Relaxed crystal structures

NaZn2AlO4 (Pmn21), relaxed in r2SCAN:
{"group": "Pmn2_1", "cell": {"a": 6.746, "b": 5.449, "c": 5.188}, "sites": [["Zn", "4b", 0.2472, 0.3284, 0], ["Na", "2a", 0.5, 0.8287, 0.9894], ["Al", "2a", 0, 0.8155, 0.0042], ["O", "4b", 0.2103, 0.6682, 0.8765], ["O", "2a", 0, 0.135, 0.9348], ["O", "2a", 0.5, 0.2218, 0.8431]]}

NaCd2AlO4 (Pmn21), relaxed in r2SCAN:
{"group": "Pmn2_1", "cell": {"a": 7.142, "b": 5.796, "c": 5.476}, "sites": [["Cd", "4b", 0.2461, 0.3176, 0.99], ["Na", "2a", 0.5, 0.833, 0.9818], ["Al", "2a", 0, 0.8178, -0.0055], ["O", "4b", 0.2072, 0.6821, 0.8885], ["O", "2a", 0, 0.1105, 0.8996], ["O", "2a", 0.5, 0.1952, 0.8168]]}

CsRbTlAlO4 (I-4), relaxed in r2SCAN:
{"group": "I-4", "cell": {"a": 6.084, "c": 8.001}, "sites": [["Al", "2a", 0, 0, 0], ["Tl", "2c", 0, 0.5, 0.25], ["Cs", "2b", 0, 0, 0.5], ["Rb", "2d", 0, 0.5, 0.75], ["O", "8g", 0.1193, 0.2155, 0.1187]]}

KCd2AlO4 (I-42m), relaxed in r2SCAN:
{"group": "I-42m", "cell": {"a": 5.547, "c": 7.506}, "sites": [["Al", "2a", 0, 0, 0], ["K", "2b", 0, 0, 0.5], ["Cd", "4d", 0, 0.5, 0.25], ["O", "8i", 0.1876, 0.1876, 0.1311]]}

CsRbTlAlS4 (C2), relaxed in r2SCAN:
{"group": "C2", "cell": {"a": 7.688, "b": 11.787, "c": 6.252, "beta": 113.63}, "sites": [["Al", "2a", 0, 0, 0], ["Tl", "2b", 0, 0.0212, 0.5], ["Rb", "2a", 0, 0.3672, 0], ["Cs", "2b", 0, 0.6505, 0.5], ["S", "4c", 0.1926, 0.1109, 0.8895], ["S", "4c", 0.8169, 0.9004, 0.6783]]}

Cs3RbTlAl3S8 (C2), relaxed in r2SCAN:
{"group": "C2", "cell": {"a": 7.61, "b": 12.152, "c": 12.022, "beta": 113.36}, "sites": [["Tl", "2a", 0, 0.015, 0], ["Al", "4c", -0.0018, -0.0003, 0.26], ["Al", "2b", 0, 0.0056, 0.5], ["Cs", "2a", 0, 0.6487, 0], ["Cs", "4c", -0.0069, 0.3605, 0.2603], ["Rb", "2b", 0, 0.6497, 0.5], ["S", "4c", 0.1877, 0.1082, 0.1996], ["S", "4c", 0.8161, 0.9007, 0.0945], ["S", "4c", 0.819, 0.1009, 0.3331], ["S", "4c", 0.1767, 0.9028, 0.4266]]}

CsRbGaAlSe4 (C2), relaxed in r2SCAN:
{"group": "C2", "cell": {"a": 7.743, "b": 12.439, "c": 6.086, "beta": 113.46}, "sites": [["Al", "2a", 0, 0, 0], ["Ga", "2b", 0, 0.0071, 0.5], ["Rb", "2a", 0, 0.3646, 0], ["Cs", "2b", 0, 0.6449, 0.5], ["Se", "4c", 0.1867, 0.1086, 0.8532], ["Se", "4c", 0.8139, 0.8978, 0.6524]]}

CsRbTlAlS4 (C2/c), relaxed in r2SCAN:
{"group": "C2/c", "cell": {"a": 11.05, "b": 11.037, "c": 16.015, "beta": 99.44}, "sites": [["Cs", "8f", 0.4752, 0.1758, 0.111], ["Rb", "8f", 0.2163, 0.0627, 0.6077], ["Al", "8f", 0.0957, 0.3088, 0.1624], ["Tl", "8f", 0.1495, 0.0629, 0.3328], ["S", "4e", 0, 0.918, 0.25], ["S", "4e", 0, 0.4215, 0.25], ["S", "8f", 0.1858, 0.4342, 0.0772], ["S", "8f", 0.2484, 0.1986, 0.236], ["S", "8f", 0.9599, 0.1959, 0.0721]]}

Cs3RbTlAl3S8 (Cc), relaxed in r2SCAN:
{"group": "Cc", "cell": {"a": 10.809, "b": 10.814, "c": 16.102, "beta": 99.42}, "sites": [["Tl", "4a", 0.149, 0.0624, 0.335], ["Al", "4a", 0.1055, 0.3156, 0.1757], ["Al", "4a", 0.9046, 0.3076, 0.339], ["Al", "4a", 0.8571, 0.0672, 0.1752], ["Rb", "4a", 0.4808, 0.178, 0.1179], ["Cs", "4a", 0.5412, 0.1866, 0.4012], ["Cs", "4a", 0.2178, 0.0592, 0.6082], ["Cs", "4a", 0.7918, 0.0619, 0.9066], ["S", "4a", 0.9885, 0.9285, 0.2459], ["S", "4a", 0.0045, 0.4322, 0.2593], ["S", "4a", 0.2617, 0.2018, 0.2467], ["S", "4a", 0.7607, 0.1888, 0.2586], ["S", "4a", 0.9626, 0.1907, 0.0933], ["S", "4a", 0.0385, 0.1954, 0.4323], ["S", "4a", 0.2029, 0.4496, 0.0957], ["S", "4a", 0.8085, 0.4245, 0.4265]]}

Cs3RbTlAl3S8 (P-1), relaxed in r2SCAN:
{"group": "P-1", "cell": {"a": 7.742, "b": 7.563, "c": 16.104, "alpha": 96.77, "beta": 96.72, "gamma": 89.99}, "sites": [["Tl", "2i", 0.0796, 0.2059, 0.3238], ["Al", "2i", 0.7839, 0.4157, 0.1648], ["Al", "2i", 0.592, 0.207, 0.3282], ["Al", "2i", 0.7835, 0.9177, 0.1636], ["Rb", "2i", 0.2985, 0.6513, 0.1045], ["Cs", "2i", 0.347, 0.7224, 0.3871], ["Cs", "2i", 0.2721, 0.1516, 0.1015], ["Cs", "2i", 0.8468, 0.7255, 0.3991], ["S", "2i", 0.0505, 0.9085, 0.2344], ["S", "2i", 0.5694, 0.4336, 0.2485], ["S", "2i", 0.051, 0.4601, 0.2356], ["S", "2i", 0.5693, 0.9415, 0.2476], ["S", "2i", 0.7652, 0.1476, 0.0816], ["S", "2i", 0.8377, 0.2297, 0.421], ["S", "2i", 0.7456, 0.6447, 0.0829], ["S", "2i", 0.3768, 0.2276, 0.4136]]}
